Relaxed structures: monolayer α-In2Se3 (tetrahedral In down) on ZrSiS

The learned potential PET-MAD placed the sheet on the contact. DFT then relaxed the sheet and the contact's outer planes.

The sheet on a slab of the contact (In16S36Se24Si36Zr36), relaxed in r2SCAN+rVV10:
148
Lattice="-8.0557 0 0 4.0278 -13.9528 0 0 0 38.3971" pbc="T T F"
S 1.566 -13.178 7.035
S -3.357 -11.627 7.035
S -0.224 -10.077 7.035
S -5.147 -8.527 7.035
S -2.014 -6.976 7.035
S 1.119 -5.426 7.035
S -3.804 -3.876 7.035
S -0.671 -2.325 7.035
S -5.594 -0.775 7.035
Zr -0.895 -12.403 8.025
Zr 2.238 -10.852 8.025
Zr -2.685 -9.302 8.025
Zr 0.447 -7.752 8.025
Zr -4.475 -6.201 8.025
Zr -1.343 -4.651 8.025
Zr -6.266 -3.101 8.025
Zr -3.133 -1.55 8.025
Zr 0 0 8.025
Si -2.462 -13.178 10.191
Si 3.133 -12.403 10.191
Si 0.671 -11.627 10.191
Si -1.79 -10.852 10.191
Si -4.252 -10.077 10.191
Si 1.343 -9.302 10.191
Si -1.119 -8.527 10.191
Si -3.58 -7.752 10.191
Si 2.014 -6.976 10.191
Si -0.448 -6.201 10.191
Si -2.909 -5.426 10.191
Si -5.37 -4.651 10.191
Si 0.224 -3.876 10.191
Si -2.238 -3.101 10.191
Si -4.699 -2.325 10.191
Si -7.161 -1.55 10.191
Si -1.566 -0.775 10.191
Si -4.028 0 10.191
Zr 1.566 -13.178 12.379
Zr -3.357 -11.627 12.379
Zr -0.224 -10.077 12.379
Zr -5.147 -8.527 12.379
Zr -2.014 -6.976 12.379
Zr 1.119 -5.426 12.379
Zr -3.804 -3.876 12.379
Zr -0.671 -2.325 12.379
Zr -5.594 -0.775 12.379
S -0.895 -12.403 13.267
S 2.238 -10.852 13.267
S -2.685 -9.302 13.267
S 0.447 -7.752 13.267
S -4.475 -6.201 13.267
S -1.343 -4.651 13.267
S -6.266 -3.101 13.267
S -3.133 -1.55 13.267
S 0 0 13.267
S 1.566 -13.178 15.244
S -3.357 -11.627 15.244
S -0.224 -10.077 15.244
S -5.147 -8.527 15.244
S -2.014 -6.976 15.244
S 1.119 -5.426 15.244
S -3.804 -3.876 15.244
S -0.671 -2.325 15.244
S -5.594 -0.775 15.244
Zr -0.895 -12.403 16.132
Zr 2.238 -10.852 16.132
Zr -2.685 -9.302 16.132
Zr 0.447 -7.752 16.132
Zr -4.475 -6.201 16.132
Zr -1.343 -4.651 16.132
Zr -6.266 -3.101 16.132
Zr -3.133 -1.55 16.132
Zr 0 0 16.132
Si -2.462 -13.178 18.323
Si 3.132 -12.403 18.316
Si 0.671 -11.628 18.323
Si -1.79 -10.852 18.316
Si -4.252 -10.078 18.322
Si 1.341 -9.302 18.316
Si -1.119 -8.527 18.324
Si -3.58 -7.752 18.316
Si 2.014 -6.977 18.322
Si -0.449 -6.202 18.316
Si -2.909 -5.426 18.324
Si -5.37 -4.651 18.316
Si 0.223 -3.876 18.322
Si -2.239 -3.101 18.316
Si -4.699 -2.326 18.324
Si -7.161 -1.551 18.316
Si -1.567 -0.775 18.323
Si -4.029 0 18.316
Zr 1.564 -13.176 20.486
Zr -3.356 -11.63 20.484
Zr -0.226 -10.076 20.488
Zr -5.147 -8.528 20.482
Zr -2.015 -6.977 20.49
Zr 1.118 -5.426 20.482
Zr -3.804 -3.878 20.489
Zr -0.674 -2.324 20.483
Zr -5.593 -0.778 20.487
S -0.896 -12.403 21.464
S 2.233 -10.852 21.465
S -2.683 -9.303 21.465
S 0.441 -7.752 21.464
S -4.472 -6.203 21.466
S -1.348 -4.651 21.464
S -6.264 -3.102 21.466
S -3.136 -1.551 21.464
S -0.001 -0.001 21.466
Se -1.999 -7.019 24.539
Se -4.008 -3.547 24.544
Se -4.006 -10.527 24.59
Se 0.01 -10.492 24.554
Se -6.026 -7.022 24.603
Se 0.01 -3.516 24.598
Se -6.019 -0.067 24.566
Se -2.006 -0.021 24.578
In -1.981 -11.684 25.803
In 2.019 -11.655 25.817
In -3.995 -8.185 25.809
In 0.004 -8.178 25.809
In -6.017 -4.684 25.816
In -2.003 -4.702 25.802
In -4.004 -1.222 25.8
In 0.013 -1.188 25.82
Se -2.003 -11.686 28.312
Se 2.011 -11.671 28.324
Se -4.017 -8.192 28.317
Se -0.003 -8.188 28.317
Se -6.036 -4.697 28.322
Se -2.013 -4.706 28.311
Se -4.021 -1.222 28.31
Se 0.001 -1.205 28.326
In -4.026 -12.846 30.003
In 0 -12.838 29.998
In -2.01 -9.351 29.997
In 2.013 -9.357 30.002
In -4.022 -5.865 29.998
In -0.003 -5.867 29.999
In -6.037 -2.379 30.001
In -2.016 -2.376 29.998
Se -4.022 -10.518 31.308
Se -0.002 -10.514 31.316
Se -2.013 -7.027 31.316
Se 2.016 -7.029 31.306
Se -4.024 -3.541 31.315
Se -0.001 -3.54 31.308
Se -6.036 -0.054 31.312
Se -2.017 -0.05 31.312
